Relaxed structures from a DFT study of Ir on Si's site in SiO2 (P3221)

They can include metastable forms, forms that only their symmetry keeps from distorting, and reference structures, such as a clean host or a free molecule. Many lattices were held, and may come from another functional. Learned potentials proposed many of the starting structures, and made any amorphous part.

A supercell with the defect (1 Ir, 96 O and 47 Si atoms, charge -3), relaxed in HSE06:
144
Lattice="-12.2981 4.2602 0 -2.4596 -12.7805 0 7.3788 4.2602 10.8321" pbc="T T T"
Si -5.989 -10.52 0.039
Si -6.092 -1.985 -0.001
Si -8.489 2.246 -0.001
Ir -12.726 -5.939 0.229
O -4.521 -10.36 0.628
O -7.105 -6.043 0.643
O -2.225 -6.048 0.601
O -12.016 2.472 0.638
O -4.645 -1.767 0.67
O -7.03 2.43 0.663
O -9.584 -1.568 0.758
O -9.551 -6.83 1.126
O -4.65 -6.823 1.094
O -7.131 -2.457 1.135
O -2.176 -2.511 1.138
O -12.018 -2.381 1.088
O -9.527 1.794 1.151
O -4.552 1.77 1.198
O -1.947 -11.053 1.371
Si -11.13 -6.64 1.607
Si -1.176 -6.497 1.74
Si -3.42 -10.776 1.778
Si -6.087 -6.557 1.763
Si -8.572 -2.21 1.821
Si -3.611 -2.241 1.812
Si -10.985 2.022 1.791
Si -6.016 1.978 1.825
O -6.59 -7.922 2.449
O -9.098 -3.606 2.407
O -11.464 0.626 2.442
O -11.392 -8 2.521
O -1.616 -7.836 2.509
O -4.139 -3.603 2.484
O -6.527 0.589 2.467
O -1.618 0.673 2.491
O -10.926 -5.49 2.84
O -3.574 -9.585 2.913
O -5.961 -5.44 2.926
O -1.131 -5.324 2.864
O -3.497 -1.103 2.94
O -8.419 -1.144 3.027
O 1.364 -1.147 2.969
O -5.967 3.084 3.001
Si -10.039 -4.353 3.494
Si -7.482 -8.552 3.631
Si -2.597 -8.52 3.594
Si -5.087 -4.275 3.6
Si -0.138 -4.269 3.556
Si -7.464 -0.006 3.638
Si -2.544 0.022 3.611
Si -9.98 4.259 3.599
O -10.978 -3.233 4.203
O -6.104 -3.189 4.219
O -1.031 -3.129 4.247
O -8.393 -7.428 4.324
O -3.507 -7.363 4.275
O -3.517 1.102 4.304
O 1.383 1.114 4.284
O -8.363 1.156 4.286
O 0.777 -4.975 4.683
O -9.058 -4.922 4.661
O -1.72 -9.182 4.783
O -4.144 -4.874 4.763
O -6.529 -0.65 4.776
O -1.646 -0.656 4.771
O -9.119 3.613 4.816
O -4.051 3.614 4.757
Si 1.287 -6.355 5.337
Si -8.534 -6.244 5.404
Si -3.617 -6.246 5.424
Si -6.081 -2.069 5.393
Si -1.139 -2.031 5.429
Si 1.24 2.216 5.444
Si -8.522 2.273 5.444
Si -3.588 2.232 5.453
O -4.585 -1.948 5.923
O -9.553 -1.864 5.972
O -2.178 -5.98 6.103
O -7.115 -5.929 6.107
O 0.311 -1.8 6.088
O 2.685 2.502 6.12
O -7.104 2.612 6.12
O -2.17 2.461 6.151
O 0.277 -6.8 6.515
O -2.15 -2.591 6.542
O -4.676 1.784 6.545
O -7.117 6.069 6.544
O -4.653 -6.721 6.561
O 2.764 -2.554 6.562
O -7.092 -2.492 6.57
O 0.245 1.682 6.59
Si -1.142 -6.518 7.219
Si 1.333 -2.273 7.241
Si -8.553 -2.217 7.198
Si -3.603 -2.249 7.181
Si 3.745 2.036 7.233
Si -6.079 -6.419 7.255
Si -1.202 1.873 7.33
Si -6.092 2.038 7.252
O -6.658 0.669 7.836
O -1.673 -7.891 7.859
O 3.255 -7.85 7.893
O -4.11 -3.567 7.946
O 0.836 -3.648 7.904
O 3.286 0.656 7.925
O -4.148 4.968 7.873
O -1.724 0.554 8
O -3.581 -0.964 8.082
O 3.731 -5.272 8.242
O -0.988 -5.436 8.396
O -5.952 -5.323 8.412
O 1.424 -1.119 8.361
O -1.023 3.092 8.394
O -5.952 3.156 8.415
O 3.848 3.171 8.374
Si 2.318 -8.474 9.041
Si 2.309 0.029 9.049
Si -7.619 0.071 9.026
Si -0.128 4.244 9.021
Si -5.074 4.349 9.039
Si -0.093 -4.273 9.066
Si -5.038 -4.166 9.143
Si -2.896 -0.016 9.252
O 3.684 -2.943 9.461
O -3.31 1.598 9.493
O -6.069 5.487 9.607
O 1.355 -7.357 9.678
O -1.057 -3.16 9.674
O 1.358 1.176 9.657
O -1.069 5.357 9.697
O -5.995 -3.182 9.911
O -3.993 -4.912 10.14
O -1.601 -0.637 10.114
O 0.845 -4.878 10.235
O 0.844 3.676 10.183
O 5.67 3.678 10.224
O 3.182 -0.551 10.273
O -6.894 -0.434 10.292
O -4.176 3.87 10.287
O -4.073 -0.445 10.387
Si -1.2 -2.005 10.813
Si 3.707 -2.006 10.765
Si 6.206 2.289 10.824
Si -3.602 2.44 10.807
